Relaxed crystal structures

Sr7Cu16ZnO24 (Pm), relaxed in r2SCAN+U:
{"group": "Pm", "cell": {"a": 7.833, "b": 6.902, "c": 11.578, "beta": 89.77}, "sites": [["Zn", "1a", 0.0632, 0, 0.0498], ["Sr", "1a", 0.5087, 0, 0.9996], ["Sr", "1a", 0.2512, 0, 0.5023], ["Sr", "1a", 0.7489, 0, 0.5021], ["Sr", "1b", -0.0068, 0.5, -0.0066], ["Sr", "1b", 0.5, 0.5, -0.0045], ["Sr", "1b", 0.2495, 0.5, 0.5006], ["Sr", "1b", 0.7506, 0.5, 0.4996], ["Cu", "2c", 0.0004, 0.2388, 0.3333], ["Cu", "2c", -0.0011, 0.2533, 0.6649], ["Cu", "2c", 0.5017, 0.251, 0.3341], ["Cu", "2c", 0.4993, 0.2503, 0.6673], ["Cu", "2c", 0.2528, 0.2488, 0.1672], ["Cu", "2c", 0.2435, 0.2322, 0.835], ["Cu", "2c", 0.7506, 0.2435, 0.1628], ["Cu", "2c", 0.752, 0.2401, 0.8359], ["O", "2c", 0.2352, 0.2199, 0.0022], ["O", "2c", 0.7438, 0.2624, 0], ["O", "2c", -0.0006, 0.2499, 0.4987], ["O", "2c", 0.5009, 0.251, 0.5], ["O", "2c", 0.0018, 0.2231, 0.1661], ["O", "2c", -0.0012, 0.2583, 0.8271], ["O", "2c", 0.5001, 0.2542, 0.1694], ["O", "2c", 0.4965, 0.2439, 0.8318], ["O", "2c", 0.2502, 0.2517, 0.3305], ["O", "2c", 0.2494, 0.248, 0.6702], ["O", "2c", 0.7516, 0.2464, 0.3275], ["O", "2c", 0.7485, 0.248, 0.6708]]}

Sr7Cu16ZnO24 (Pmm2), relaxed in r2SCAN+U:
{"group": "Pmm2", "cell": {"a": 7.859, "b": 11.229, "c": 7.032}, "sites": [["Sr", "1a", 0, 0, 0], ["Sr", "1a", 0, 0, 0.4964], ["Sr", "1c", 0.5, 0, 0.0206], ["Sr", "2f", 0.2491, 0.5, 0.6029], ["Sr", "2f", 0.2505, 0.5, 0.1034], ["Cu", "2g", 0, 0.3282, 0.8377], ["Cu", "2g", 0, 0.3317, 0.3415], ["Cu", "2h", 0.5, 0.3263, 0.3614], ["Cu", "2h", 0.5, 0.3327, 0.8484], ["Cu", "4i", 0.2519, 0.1605, 0.2827], ["Cu", "4i", 0.2567, 0.1633, 0.7494], ["Zn", "1c", 0.5, 0, 0.5188], ["O", "1b", 0, 0.5, 0.3741], ["O", "1b", 0, 0.5, 0.8728], ["O", "1d", 0.5, 0.5, 0.3689], ["O", "1d", 0.5, 0.5, 0.875], ["O", "2e", 0.2402, 0, 0.2028], ["O", "2e", 0.2804, 0, 0.6648], ["O", "2g", 0, 0.1638, 0.7544], ["O", "2g", 0, 0.1722, 0.2638], ["O", "2h", 0.5, 0.1509, 0.3363], ["O", "2h", 0.5, 0.1704, 0.8013], ["O", "4i", 0.2479, 0.3243, 0.8386], ["O", "4i", 0.2528, 0.3249, 0.3473]]}

Sr7Cu16PdO24 (Pmm2), relaxed in r2SCAN+U:
{"group": "Pmm2", "cell": {"a": 7.864, "b": 11.598, "c": 7.051}, "sites": [["Sr", "1a", 0, 0, 0], ["Sr", "1a", 0, 0, 0.4872], ["Sr", "1c", 0.5, 0, 0.0659], ["Sr", "2f", 0.2496, 0.5, 0.5109], ["Sr", "2f", 0.2506, 0.5, 0.0162], ["Cu", "2g", 0, 0.3347, 0.2649], ["Cu", "2g", 0, 0.3351, 0.7624], ["Cu", "2h", 0.5, 0.3353, 0.2639], ["Cu", "2h", 0.5, 0.335, 0.756], ["Cu", "4i", 0.2468, 0.1669, 0.7473], ["Cu", "4i", 0.2513, 0.1648, 0.2644], ["Pd", "1c", 0.5, 0, 0.6624], ["O", "1b", 0, 0.5, 0.2635], ["O", "1b", 0, 0.5, 0.7662], ["O", "1d", 0.5, 0.5, 0.2649], ["O", "1d", 0.5, 0.5, 0.7647], ["O", "2e", 0.2327, 0, 0.2304], ["O", "2e", 0.2473, 0, 0.7216], ["O", "2g", 0, 0.1705, 0.7551], ["O", "2g", 0, 0.1723, 0.2625], ["O", "2h", 0.5, 0.1683, 0.7602], ["O", "2h", 0.5, 0.1743, 0.2558], ["O", "4i", 0.2498, 0.3305, 0.2675], ["O", "4i", 0.2513, 0.33, 0.7615]]}

Sr7PbCu16O24 (Pmmm), relaxed in r2SCAN+U:
{"group": "Pmmm", "cell": {"a": 7.007, "b": 7.851, "c": 11.591}, "sites": [["Sr", "1a", 0, 0, 0], ["Sr", "1b", 0.5, 0, 0], ["Sr", "1e", 0, 0.5, 0], ["Sr", "2n", 0, 0.2495, 0.5], ["Sr", "2p", 0.5, 0.2502, 0.5], ["Pb", "1f", 0.5, 0.5, 0], ["Cu", "4w", 0.2508, 0, 0.3344], ["Cu", "4x", 0.2487, 0.5, 0.3348], ["Cu", "8A", 0.2487, 0.25, 0.1658], ["O", "2j", 0.25, 0, 0.5], ["O", "2l", 0.2502, 0.5, 0.5], ["O", "4w", 0.2513, 0, 0.1702], ["O", "4x", 0.2436, 0.5, 0.1708], ["O", "4y", 0.2453, 0.2478, 0], ["O", "8A", 0.2502, 0.25, 0.3301]]}

Sr7Cu16HgO24 (Pmm2), relaxed in r2SCAN+U:
{"group": "Pmm2", "cell": {"a": 7.84, "b": 11.537, "c": 6.964}, "sites": [["Sr", "1a", 0, 0, 0], ["Sr", "1a", 0, 0, 0.4996], ["Sr", "1c", 0.5, 0, 0.0109], ["Sr", "2f", 0.2495, 0.5, 0.5464], ["Sr", "2f", 0.25, 0.5, 0.0467], ["Cu", "2g", 0, 0.3329, 0.7903], ["Cu", "2g", 0, 0.3338, 0.2914], ["Cu", "2h", 0.5, 0.3324, 0.3], ["Cu", "2h", 0.5, 0.3352, 0.7966], ["Cu", "4i", 0.2503, 0.1639, 0.2671], ["Cu", "4i", 0.2527, 0.1658, 0.7552], ["Hg", "1c", 0.5, 0, 0.5117], ["O", "1b", 0, 0.5, 0.3031], ["O", "1b", 0, 0.5, 0.8041], ["O", "1d", 0.5, 0.5, 0.3024], ["O", "1d", 0.5, 0.5, 0.8031], ["O", "2e", 0.2427, 0, 0.2284], ["O", "2e", 0.2593, 0, 0.7248], ["O", "2g", 0, 0.1679, 0.756], ["O", "2g", 0, 0.1709, 0.2606], ["O", "2h", 0.5, 0.1652, 0.2857], ["O", "2h", 0.5, 0.1726, 0.7853], ["O", "4i", 0.2491, 0.3295, 0.791], ["O", "4i", 0.2513, 0.3284, 0.2942]]}

Sr7Cu16CdO24 (P2/m), relaxed in r2SCAN+U:
{"group": "P2/m", "cell": {"a": 6.109, "b": 6.891, "c": 14.88, "beta": 94.21}, "sites": [["Sr", "1a", 0, 0, 0], ["Sr", "1b", 0, 0.5, 0], ["Sr", "1g", 0.5, 0, 0.5], ["Sr", "2m", 0.251, 0, 0.252], ["Sr", "2n", 0.2521, 0.5, 0.2502], ["Cu", "4o", 0.0864, 0.2634, 0.4172], ["Cu", "4o", 0.1646, 0.2497, 0.833], ["Cu", "4o", 0.3333, 0.2589, 0.6652], ["Cu", "4o", 0.4156, 0.2493, 0.084], ["Cd", "1h", 0.5, 0.5, 0.5], ["O", "4o", 0.0454, 0.2523, 0.7067], ["O", "4o", 0.1257, 0.2486, 0.1256], ["O", "4o", 0.2035, 0.2614, 0.5422], ["O", "4o", 0.2974, 0.2499, 0.9573], ["O", "4o", 0.379, 0.2594, 0.3783], ["O", "4o", 0.4519, 0.2496, 0.7916]]}

Sr7Cu16SnO24 (Pmm2), relaxed in r2SCAN+U:
{"group": "Pmm2", "cell": {"a": 7.845, "b": 11.579, "c": 7.058}, "sites": [["Sr", "1a", 0, 0, 0], ["Sr", "1a", 0, 0, 0.4923], ["Sr", "1c", 0.5, 0, 0.029], ["Sr", "2f", 0.2491, 0.5, 0.0168], ["Sr", "2f", 0.2504, 0.5, 0.5133], ["Cu", "2g", 0, 0.3345, 0.267], ["Cu", "2g", 0, 0.3342, 0.7637], ["Cu", "2h", 0.5, 0.3342, 0.7621], ["Cu", "2h", 0.5, 0.3357, 0.258], ["Cu", "4i", 0.2492, 0.1663, 0.7544], ["Cu", "4i", 0.2514, 0.165, 0.2532], ["Sn", "1c", 0.5, 0, 0.5554], ["O", "1b", 0, 0.5, 0.2675], ["O", "1b", 0, 0.5, 0.7679], ["O", "1d", 0.5, 0.5, 0.2704], ["O", "1d", 0.5, 0.5, 0.7689], ["O", "2e", 0.2364, 0, 0.2275], ["O", "2e", 0.2623, 0, 0.7414], ["O", "2g", 0, 0.1685, 0.7571], ["O", "2g", 0, 0.1712, 0.2639], ["O", "2h", 0.5, 0.1673, 0.7495], ["O", "2h", 0.5, 0.1748, 0.2308], ["O", "4i", 0.2498, 0.3303, 0.2653], ["O", "4i", 0.2502, 0.33, 0.7641]]}

Sr7Cu16SnO24 (Pmm2), relaxed in r2SCANh:
{"group": "Pmm2", "cell": {"a": 7.804, "b": 11.541, "c": 7.074}, "sites": [["Sr", "1a", 0, 0, 0], ["Sr", "1a", 0, 0, 0.4916], ["Sr", "1c", 0.5, 0, 0.03], ["Sr", "2f", 0.2491, 0.5, 0.0164], ["Sr", "2f", 0.2504, 0.5, 0.5126], ["Cu", "2g", 0, 0.3347, 0.2669], ["Cu", "2g", 0, 0.3345, 0.7633], ["Cu", "2h", 0.5, 0.3345, 0.7617], ["Cu", "2h", 0.5, 0.336, 0.2572], ["Cu", "4i", 0.2492, 0.1661, 0.7547], ["Cu", "4i", 0.2515, 0.1648, 0.2523], ["Sn", "1c", 0.5, 0, 0.5586], ["O", "1b", 0, 0.5, 0.267], ["O", "1b", 0, 0.5, 0.7673], ["O", "1d", 0.5, 0.5, 0.2702], ["O", "1d", 0.5, 0.5, 0.7686], ["O", "2e", 0.2364, 0, 0.2271], ["O", "2e", 0.2625, 0, 0.7423], ["O", "2g", 0, 0.1689, 0.7574], ["O", "2g", 0, 0.1717, 0.2644], ["O", "2h", 0.5, 0.1676, 0.7492], ["O", "2h", 0.5, 0.1756, 0.228], ["O", "4i", 0.2497, 0.33, 0.2649], ["O", "4i", 0.2503, 0.3296, 0.7637]]}

Sr7Cu16ZnO24 (P1), relaxed in r2SCAN+U:
{"group": "P1", "cell": {"a": 7.839, "b": 6.094, "c": 13.858, "alpha": 89.24, "beta": 87.41, "gamma": 71.24}, "sites": [["Zn", "1a", 0.9782, 0.0867, -0.0005], ["Sr", "1a", 0.4969, 0.0076, 0.0006], ["Sr", "1a", 0.0192, -0.0039, 0.2435], ["Sr", "1a", 0.5201, -0.0023, 0.251], ["Sr", "1a", 0.0004, 0.0002, 0.4998], ["Sr", "1a", 0.5, 0, 0.5003], ["Sr", "1a", 0.9806, -0.0024, 0.7557], ["Sr", "1a", 0.4829, -0.0013, 0.7497], ["Cu", "1a", 0.8685, 0.6758, 0.1031], ["Cu", "1a", 0.3587, 0.6727, 0.1246], ["Cu", "1a", 0.1955, 0.3304, 0.1281], ["Cu", "1a", 0.6948, 0.3404, 0.1136], ["Cu", "1a", 0.8439, 0.6675, 0.3735], ["Cu", "1a", 0.3427, 0.668, 0.3745], ["Cu", "1a", 0.1771, 0.3303, 0.3732], ["Cu", "1a", 0.6774, 0.3308, 0.3734], ["Cu", "1a", 0.824, 0.6686, 0.6258], ["Cu", "1a", 0.3231, 0.668, 0.6262], ["Cu", "1a", 0.1571, 0.3315, 0.6271], ["Cu", "1a", 0.6578, 0.3309, 0.6265], ["Cu", "1a", 0.8058, 0.6751, 0.88], ["Cu", "1a", 0.2965, 0.6743, 0.8914], ["Cu", "1a", 0.1387, 0.3329, 0.8837], ["Cu", "1a", 0.637, 0.337, 0.8752], ["O", "1a", 0.7987, 0.0091, 0.088], ["O", "1a", 0.2802, 0.0021, 0.1411], ["O", "1a", 0.9463, 0.3401, 0.1093], ["O", "1a", 0.4469, 0.3407, 0.1254], ["O", "1a", 0.1155, 0.6555, 0.1256], ["O", "1a", 0.6158, 0.6704, 0.1203], ["O", "1a", 0.2606, -0.0009, 0.3764], ["O", "1a", 0.7608, -0.0008, 0.3719], ["O", "1a", 0.9256, 0.3383, 0.3713], ["O", "1a", 0.4255, 0.3386, 0.3749], ["O", "1a", 0.0949, 0.6599, 0.3731], ["O", "1a", 0.5952, 0.6598, 0.3748], ["O", "1a", 0.24, -0.0003, 0.6294], ["O", "1a", 0.7402, -0.0002, 0.6243], ["O", "1a", 0.9055, 0.3393, 0.6283], ["O", "1a", 0.4058, 0.3388, 0.6254], ["O", "1a", 0.0754, 0.6607, 0.6243], ["O", "1a", 0.5753, 0.6602, 0.6268], ["O", "1a", 0.1983, 0.006, 0.9129], ["O", "1a", 0.7182, 0.0054, 0.861], ["O", "1a", 0.8841, 0.3394, 0.8881], ["O", "1a", 0.3854, 0.3429, 0.8768], ["O", "1a", 0.0572, 0.6561, 0.8701], ["O", "1a", 0.552, 0.6685, 0.8813]]}

Sr7Cu16ZnO24 (P1), relaxed in r2SCAN:
{"group": "P1", "cell": {"a": 7.823, "b": 6.067, "c": 13.914, "alpha": 89.27, "beta": 87.57, "gamma": 71.2}, "sites": [["Zn", "1a", 0.9778, 0.0877, -0.0002], ["Sr", "1a", 0.4969, 0.0076, 0.0006], ["Sr", "1a", 0.018, -0.0035, 0.2435], ["Sr", "1a", 0.519, -0.0023, 0.2509], ["Sr", "1a", 0.0004, 0.0001, 0.4999], ["Sr", "1a", 0.4999, -0.0001, 0.5003], ["Sr", "1a", 0.9815, -0.0021, 0.7558], ["Sr", "1a", 0.4839, -0.0015, 0.7497], ["Cu", "1a", 0.8666, 0.6771, 0.1038], ["Cu", "1a", 0.3571, 0.6737, 0.1243], ["Cu", "1a", 0.1942, 0.33, 0.1276], ["Cu", "1a", 0.6934, 0.3397, 0.1141], ["Cu", "1a", 0.8431, 0.6683, 0.3737], ["Cu", "1a", 0.3419, 0.6687, 0.3744], ["Cu", "1a", 0.1765, 0.3295, 0.3731], ["Cu", "1a", 0.6769, 0.3299, 0.3735], ["Cu", "1a", 0.8244, 0.6692, 0.6259], ["Cu", "1a", 0.3235, 0.6687, 0.6261], ["Cu", "1a", 0.1577, 0.3304, 0.627], ["Cu", "1a", 0.6584, 0.33, 0.6264], ["Cu", "1a", 0.807, 0.676, 0.8803], ["Cu", "1a", 0.2976, 0.6754, 0.8908], ["Cu", "1a", 0.14, 0.3318, 0.8836], ["Cu", "1a", 0.6382, 0.3364, 0.8754], ["O", "1a", 0.7979, 0.0095, 0.0882], ["O", "1a", 0.2785, 0.0025, 0.1404], ["O", "1a", 0.9443, 0.3413, 0.1104], ["O", "1a", 0.4449, 0.3416, 0.1252], ["O", "1a", 0.1145, 0.6554, 0.1245], ["O", "1a", 0.6141, 0.6699, 0.1206], ["O", "1a", 0.2599, -0.001, 0.3759], ["O", "1a", 0.7602, -0.0008, 0.3721], ["O", "1a", 0.9247, 0.3391, 0.3717], ["O", "1a", 0.4245, 0.3393, 0.3748], ["O", "1a", 0.0945, 0.6592, 0.373], ["O", "1a", 0.5948, 0.659, 0.3748], ["O", "1a", 0.2405, -0.0005, 0.6291], ["O", "1a", 0.7407, -0.0004, 0.6246], ["O", "1a", 0.9059, 0.3399, 0.6281], ["O", "1a", 0.406, 0.3395, 0.6253], ["O", "1a", 0.0761, 0.6598, 0.6248], ["O", "1a", 0.5761, 0.6593, 0.6266], ["O", "1a", 0.1986, 0.006, 0.913], ["O", "1a", 0.7195, 0.0056, 0.8616], ["O", "1a", 0.885, 0.3402, 0.8882], ["O", "1a", 0.3865, 0.3437, 0.8761], ["O", "1a", 0.0585, 0.6554, 0.8709], ["O", "1a", 0.5535, 0.6679, 0.8814]]}

Sr7Cu16MnO24 (P1), relaxed in r2SCAN+U:
{"group": "P1", "cell": {"a": 7.831, "b": 6.101, "c": 13.779, "alpha": 90.5, "beta": 88.64, "gamma": 71.31}, "sites": [["Mn", "1a", 0.9654, 0.0413, -0.0115], ["Sr", "1a", 0.4926, 0.004, 0.0022], ["Sr", "1a", 0.0105, -0.0127, 0.2416], ["Sr", "1a", 0.5142, -0.0114, 0.2493], ["Sr", "1a", 0.0004, 0.0002, 0.4987], ["Sr", "1a", 0.5, 0.0003, 0.5002], ["Sr", "1a", 0.9876, 0.0093, 0.7538], ["Sr", "1a", 0.4866, 0.0114, 0.7523], ["Cu", "1a", 0.8531, 0.6576, 0.1063], ["Cu", "1a", 0.3458, 0.6607, 0.1221], ["Cu", "1a", 0.1815, 0.3179, 0.1252], ["Cu", "1a", 0.6827, 0.3248, 0.1157], ["Cu", "1a", 0.8402, 0.6629, 0.3732], ["Cu", "1a", 0.3391, 0.6635, 0.374], ["Cu", "1a", 0.1736, 0.3255, 0.3727], ["Cu", "1a", 0.6736, 0.3262, 0.3733], ["Cu", "1a", 0.8267, 0.6741, 0.6269], ["Cu", "1a", 0.3268, 0.674, 0.6271], ["Cu", "1a", 0.1604, 0.3371, 0.6272], ["Cu", "1a", 0.6607, 0.3368, 0.6269], ["Cu", "1a", 0.8128, 0.6832, 0.8808], ["Cu", "1a", 0.3078, 0.6831, 0.8869], ["Cu", "1a", 0.144, 0.3462, 0.8894], ["Cu", "1a", 0.6443, 0.3483, 0.8792], ["O", "1a", 0.7782, -0.0082, 0.1029], ["O", "1a", 0.2692, -0.01, 0.1361], ["O", "1a", 0.9338, 0.3213, 0.1043], ["O", "1a", 0.4322, 0.3312, 0.1275], ["O", "1a", 0.1014, 0.6434, 0.1239], ["O", "1a", 0.6022, 0.654, 0.1177], ["O", "1a", 0.257, -0.0054, 0.3764], ["O", "1a", 0.7568, -0.0054, 0.3739], ["O", "1a", 0.9218, 0.3338, 0.3702], ["O", "1a", 0.4218, 0.3344, 0.3753], ["O", "1a", 0.0913, 0.6549, 0.3733], ["O", "1a", 0.5917, 0.655, 0.3739], ["O", "1a", 0.2442, 0.0056, 0.63], ["O", "1a", 0.7426, 0.0055, 0.6285], ["O", "1a", 0.909, 0.3448, 0.6267], ["O", "1a", 0.4087, 0.3452, 0.627], ["O", "1a", 0.0784, 0.6662, 0.6273], ["O", "1a", 0.5786, 0.6657, 0.6262], ["O", "1a", 0.2104, 0.0149, 0.8972], ["O", "1a", 0.7393, 0.0161, 0.8775], ["O", "1a", 0.8924, 0.3522, 0.8829], ["O", "1a", 0.3932, 0.3512, 0.8801], ["O", "1a", 0.0611, 0.6769, 0.8864], ["O", "1a", 0.5611, 0.6782, 0.8746]]}

Sr7Cu16MgO24 (P1), relaxed in r2SCAN+U:
{"group": "P1", "cell": {"a": 7.826, "b": 6.095, "c": 13.783, "alpha": 90.3, "beta": 88.63, "gamma": 71.35}, "sites": [["Mg", "1a", 0.9532, 0.0695, -0.0131], ["Sr", "1a", 0.4917, 0.007, 0.0028], ["Sr", "1a", 0.012, -0.011, 0.2405], ["Sr", "1a", 0.517, -0.0087, 0.2497], ["Sr", "1a", 0.0038, 0.0002, 0.4984], ["Sr", "1a", 0.503, 0.0004, 0.5003], ["Sr", "1a", 0.9903, 0.0046, 0.7539], ["Sr", "1a", 0.492, 0.0083, 0.752], ["Cu", "1a", 0.8555, 0.6629, 0.1033], ["Cu", "1a", 0.3475, 0.6652, 0.1224], ["Cu", "1a", 0.1828, 0.3215, 0.1248], ["Cu", "1a", 0.684, 0.3296, 0.1162], ["Cu", "1a", 0.8432, 0.664, 0.3729], ["Cu", "1a", 0.342, 0.6649, 0.3739], ["Cu", "1a", 0.1765, 0.3266, 0.3722], ["Cu", "1a", 0.6765, 0.3275, 0.3734], ["Cu", "1a", 0.8306, 0.6721, 0.6262], ["Cu", "1a", 0.3303, 0.6725, 0.6271], ["Cu", "1a", 0.1641, 0.3356, 0.6274], ["Cu", "1a", 0.6644, 0.3353, 0.6271], ["Cu", "1a", 0.8136, 0.6833, 0.8825], ["Cu", "1a", 0.3047, 0.6819, 0.8884], ["Cu", "1a", 0.1442, 0.3391, 0.8866], ["Cu", "1a", 0.6425, 0.3498, 0.8784], ["O", "1a", 0.7829, -0.0025, 0.0997], ["O", "1a", 0.2719, -0.0058, 0.1393], ["O", "1a", 0.9351, 0.3254, 0.1006], ["O", "1a", 0.4339, 0.3353, 0.1278], ["O", "1a", 0.1037, 0.6469, 0.1212], ["O", "1a", 0.6043, 0.6591, 0.1186], ["O", "1a", 0.2601, -0.0041, 0.3778], ["O", "1a", 0.7598, -0.0041, 0.3746], ["O", "1a", 0.9248, 0.3348, 0.369], ["O", "1a", 0.4246, 0.3357, 0.3755], ["O", "1a", 0.0942, 0.6563, 0.3716], ["O", "1a", 0.5946, 0.6564, 0.3743], ["O", "1a", 0.2481, 0.0041, 0.6323], ["O", "1a", 0.7459, 0.0038, 0.6298], ["O", "1a", 0.9127, 0.3428, 0.6261], ["O", "1a", 0.4125, 0.3435, 0.6267], ["O", "1a", 0.0821, 0.6649, 0.6245], ["O", "1a", 0.5824, 0.6643, 0.6266], ["O", "1a", 0.199, 0.0126, 0.9064], ["O", "1a", 0.7467, 0.0166, 0.882], ["O", "1a", 0.8895, 0.3523, 0.884], ["O", "1a", 0.3939, 0.3471, 0.8783], ["O", "1a", 0.064, 0.6644, 0.8755], ["O", "1a", 0.5584, 0.6817, 0.8764]]}
